Relaxed structures: I4/mmm WSi2(001) on Imm2 SrSi6N8(100)

9 cells of WSi2(001) on 2 of SrSi6N8(100), with [010] along [010]; the film is strained by +0.0% and −3.6% in the plane and +0.8% along its normal. The learned potential PET-MAD placed the film on the substrate, for up to three pairs of terminations. DFT then relaxed up to 6 Å on each side of the interface, with the rest of the substrate held and the rest of the film rigid, and the same atoms of each slab alone.

The interface (80 N, 114 Si, 10 Sr and 27 W atoms), relaxed in r2SCAN+rVV10:
231
Lattice="0 9.2684 0 -9.6134 0 0 0 0 44.8" pbc="T T F"
N -9.262 4.637 6.589
N -4.455 4.637 6.589
N -6.465 2.546 7.408
N -1.658 2.546 7.408
Si -5.025 3.321 7.382
Si -0.218 3.321 7.382
Si -5.03 5.946 7.388
Si -0.223 5.946 7.388
N -6.464 6.727 7.408
N -1.658 6.727 7.408
Si -7.24 3.364 8.684
Si -2.433 3.364 8.684
Si -7.24 5.908 8.684
Si -2.434 5.908 8.684
N -8.914 2.849 8.77
N -4.107 2.849 8.77
N -8.914 6.42 8.774
N -4.107 6.42 8.774
Sr -4.868 9.264 9.047
Sr -0.062 9.264 9.047
N -6.558 2.812 10.227
N -1.751 2.812 10.227
N -6.556 6.452 10.23
N -1.75 6.452 10.23
Si -4.85 3.138 10.376
Si -0.044 3.138 10.376
Si -4.848 6.125 10.378
Si -0.042 6.125 10.378
N -6.997 9.266 10.408
N -2.191 9.266 10.408
N -9.308 4.631 11.032
N -4.501 4.631 11.032
Si -7.262 1.507 11.123
Si -2.456 1.507 11.123
Si -7.262 7.758 11.123
Si -2.455 7.758 11.123
N -8.972 1.814 11.28
N -4.166 1.814 11.28
N -8.972 7.451 11.283
N -4.166 7.451 11.283
Si -4.898 1.177 12.718
Si -0.091 1.177 12.718
N -6.56 1.702 12.718
N -1.753 1.702 12.718
Sr -7.21 4.634 12.718
Sr -2.404 4.634 12.718
N -6.56 7.567 12.718
N -1.753 7.567 12.718
Si -4.898 8.091 12.718
Si -0.091 8.091 12.718
N -8.967 1.829 14.149
N -4.16 1.829 14.149
N -8.967 7.439 14.149
N -4.16 7.439 14.149
Si -7.264 1.487 14.318
Si -2.457 1.487 14.318
Si -7.264 7.781 14.318
Si -2.457 7.781 14.318
N -9.346 4.634 14.355
N -4.539 4.634 14.355
N -6.942 0 15.012
N -2.136 0 15.012
Si -4.861 3.147 15.05
Si -0.054 3.147 15.05
Si -4.861 6.121 15.05
Si -0.054 6.121 15.05
N -6.564 2.805 15.218
N -1.757 2.805 15.218
N -6.564 6.463 15.218
N -1.757 6.463 15.218
Sr -4.807 0 16.65
Sr 0 0 16.65
N -8.963 2.933 16.65
N -4.156 2.933 16.65
Si -7.301 3.457 16.65
Si -2.495 3.457 16.65
Si -7.301 5.812 16.65
Si -2.495 5.812 16.65
N -8.963 6.336 16.65
N -4.156 6.336 16.65
N -6.564 2.805 18.081
N -1.757 2.805 18.081
N -6.564 6.463 18.081
N -1.757 6.463 18.081
Si -4.861 3.147 18.25
Si -0.054 3.147 18.25
Si -4.861 6.121 18.25
Si -0.054 6.121 18.25
N -6.942 0 18.287
N -2.136 0 18.287
N -9.346 4.634 18.944
N -4.539 4.634 18.944
Si -7.264 1.487 18.981
Si -2.457 1.487 18.981
Si -7.264 7.781 18.981
Si -2.457 7.781 18.981
N -8.967 1.829 19.15
N -4.16 1.829 19.15
N -8.967 7.439 19.15
N -4.16 7.439 19.15
Si -4.898 1.177 20.581
Si -0.091 1.177 20.581
N -6.56 1.702 20.581
N -1.753 1.702 20.581
Sr -7.21 4.634 20.581
Sr -2.404 4.634 20.581
N -6.56 7.567 20.581
N -1.753 7.567 20.581
Si -4.898 8.091 20.581
Si -0.091 8.091 20.581
N -8.989 1.808 22.035
N -4.16 1.807 21.989
N -8.954 7.413 21.985
N -4.134 7.434 21.999
Si -7.278 1.473 22.191
Si -2.457 1.512 22.212
Si -7.255 7.76 22.165
Si -2.434 7.785 22.184
N -9.36 4.595 22.27
N -4.479 4.595 22.289
N -2.169 0.007 22.917
Si -4.854 3.094 22.928
Si -4.791 6.109 22.917
Si -0.049 6.113 22.919
N -6.961 9.244 22.905
Si -0.1 3.111 22.986
N -6.507 6.423 22.97
N -6.564 2.762 23.105
N -1.72 6.512 23.114
N -1.79 2.799 23.179
Sr -4.689 9.169 24.287
Si -7.303 5.802 24.368
Sr -9.57 9.203 24.436
N -4.132 2.719 24.468
Si -7.407 3.492 24.451
N -8.916 6.401 24.465
N -4.062 6.455 24.518
N -9.014 2.824 24.573
Si -2.558 3.557 24.606
Si -2.39 5.921 24.618
N -6.502 6.477 25.705
N -6.705 3.129 25.949
Si -5.014 2.769 25.974
Si -4.888 5.981 25.987
N -1.48 6.576 26.01
N -1.721 3.328 26.086
Si -9.352 6.204 26.189
Si -0.044 2.967 26.273
N -4.433 4.358 26.437
N -8.932 4.564 26.775
Si -7.303 6.932 27.264
Si -7.356 3.936 27.45
Si -8.094 0.744 27.646
Si -1.512 0.704 27.57
Si -4.776 0.996 27.586
Si -1.865 3.686 27.828
Si -1.689 6.986 27.77
Si -4.67 7.035 27.947
Si -4.71 3.999 28.121
W -0.096 5.355 29.035
W -6.366 8.544 29.011
W -0.04 2.342 29.059
W -0.015 8.525 29.129
W -3.191 8.573 29.131
W -6.397 2.33 29.186
W -6.405 5.459 29.22
W -3.227 2.288 29.268
W -3.135 5.454 29.308
Si -8.051 6.989 30.32
Si -8.025 0.789 30.367
Si -4.834 0.764 30.444
Si -1.53 0.801 30.404
Si -8.04 3.874 30.354
Si -4.817 3.873 30.543
Si -1.58 3.855 30.473
Si -4.808 7.013 30.472
Si -1.565 7.007 30.463
Si -9.599 2.337 31.742
Si -9.604 5.43 31.745
Si -9.595 8.527 31.737
Si -6.431 8.517 31.748
Si -6.433 2.34 31.754
Si -3.199 2.328 31.786
Si -6.432 5.44 31.763
Si -3.198 5.439 31.785
Si -3.191 8.534 31.762
W -8.01 0.798 33.076
W -4.806 0.798 33.076
W -1.601 0.798 33.076
W -8.01 3.888 33.076
W -4.806 3.888 33.076
W -1.601 3.888 33.076
W -8.01 6.977 33.076
W -4.806 6.977 33.076
W -1.601 6.977 33.076
Si -9.611 2.342 34.381
Si -6.407 2.342 34.381
Si -3.202 2.342 34.381
Si -9.611 5.431 34.381
Si -6.407 5.431 34.381
Si -3.202 5.431 34.381
Si -9.611 8.521 34.381
Si -6.407 8.521 34.381
Si -3.202 8.521 34.381
Si -8.009 0.797 35.697
Si -4.804 0.797 35.697
Si -1.6 0.797 35.697
Si -8.009 3.887 35.697
Si -4.804 3.887 35.697
Si -1.6 3.887 35.697
Si -8.009 6.976 35.697
Si -4.804 6.976 35.697
Si -1.6 6.976 35.697
W -9.612 2.344 36.944
W -6.407 2.344 36.944
W -3.203 2.344 36.944
W -9.612 5.433 36.944
W -6.407 5.433 36.944
W -3.203 5.433 36.944
W -9.612 8.522 36.944
W -6.407 8.522 36.944
W -3.203 8.522 36.944
Si -8.007 0.798 38.271
Si -4.802 0.798 38.271
Si -1.598 0.798 38.271
Si -8.007 3.888 38.271
Si -4.802 3.888 38.271
Si -1.598 3.888 38.271
Si -8.007 6.977 38.271
Si -4.802 6.977 38.271
Si -1.598 6.977 38.271

The strained slab of I4/mmm WSi2(001) alone (54 Si and 27 W atoms), relaxed in r2SCAN+rVV10:
81
Lattice="0 9.2684 0 -9.6134 0 0 0 0 24" pbc="T T F"
Si -7.934 0.805 6.824
Si -4.73 0.805 6.824
Si -1.525 0.805 6.824
Si -7.934 3.895 6.824
Si -4.73 3.895 6.824
Si -1.525 3.895 6.824
Si -7.934 6.984 6.824
Si -4.73 6.985 6.824
Si -1.525 6.984 6.824
W -9.536 2.35 8.098
W -6.332 2.35 8.098
W -3.127 2.35 8.098
W -9.536 5.44 8.098
W -6.332 5.44 8.098
W -3.127 5.44 8.098
W -9.536 8.529 8.098
W -6.332 8.529 8.098
W -3.127 8.529 8.098
Si -7.934 0.805 9.374
Si -4.73 0.805 9.374
Si -1.525 0.805 9.374
Si -7.934 3.895 9.374
Si -4.73 3.895 9.374
Si -1.525 3.895 9.374
Si -7.934 6.984 9.374
Si -4.73 6.984 9.374
Si -1.525 6.984 9.374
Si -9.536 2.35 10.692
Si -6.332 2.35 10.692
Si -3.127 2.35 10.692
Si -9.536 5.439 10.692
Si -6.332 5.439 10.692
Si -3.127 5.439 10.692
Si -9.536 8.529 10.692
Si -6.332 8.529 10.692
Si -3.127 8.529 10.692
W -7.934 0.805 12
W -4.73 0.805 12
W -1.525 0.805 12
W -7.934 3.894 12
W -4.73 3.894 12
W -1.525 3.894 12
W -7.934 6.984 12
W -4.73 6.984 12
W -1.525 6.984 12
Si -9.535 2.348 13.305
Si -6.331 2.348 13.305
Si -3.126 2.348 13.305
Si -9.535 5.438 13.305
Si -6.331 5.438 13.305
Si -3.126 5.438 13.305
Si -9.535 8.527 13.305
Si -6.331 8.527 13.305
Si -3.126 8.527 13.305
Si -7.933 0.804 14.621
Si -4.728 0.804 14.621
Si -1.524 0.804 14.621
Si -7.933 3.893 14.621
Si -4.728 3.893 14.621
Si -1.524 3.893 14.621
Si -7.933 6.983 14.621
Si -4.728 6.983 14.621
Si -1.524 6.983 14.621
W -9.536 2.35 15.867
W -6.332 2.35 15.867
W -3.127 2.35 15.867
W -9.536 5.44 15.867
W -6.332 5.44 15.867
W -3.127 5.44 15.867
W -9.536 8.529 15.867
W -6.332 8.529 15.867
W -3.127 8.529 15.867
Si -7.931 0.805 17.194
Si -4.727 0.805 17.194
Si -1.522 0.805 17.194
Si -7.931 3.894 17.194
Si -4.727 3.894 17.194
Si -1.522 3.894 17.194
Si -7.931 6.984 17.194
Si -4.727 6.984 17.194
Si -1.522 6.984 17.194
